Relaxed crystal structures

Mn3Co4Ge (Im-3m), relaxed in r2SCAN:
{"group": "Im-3m", "cell": {"a": 5.689}, "sites": [["Ge", "2a", 0, 0, 0], ["Mn", "6b", 0, 0.5, 0.5], ["Co", "8c", 0.25, 0.25, 0.25]]}
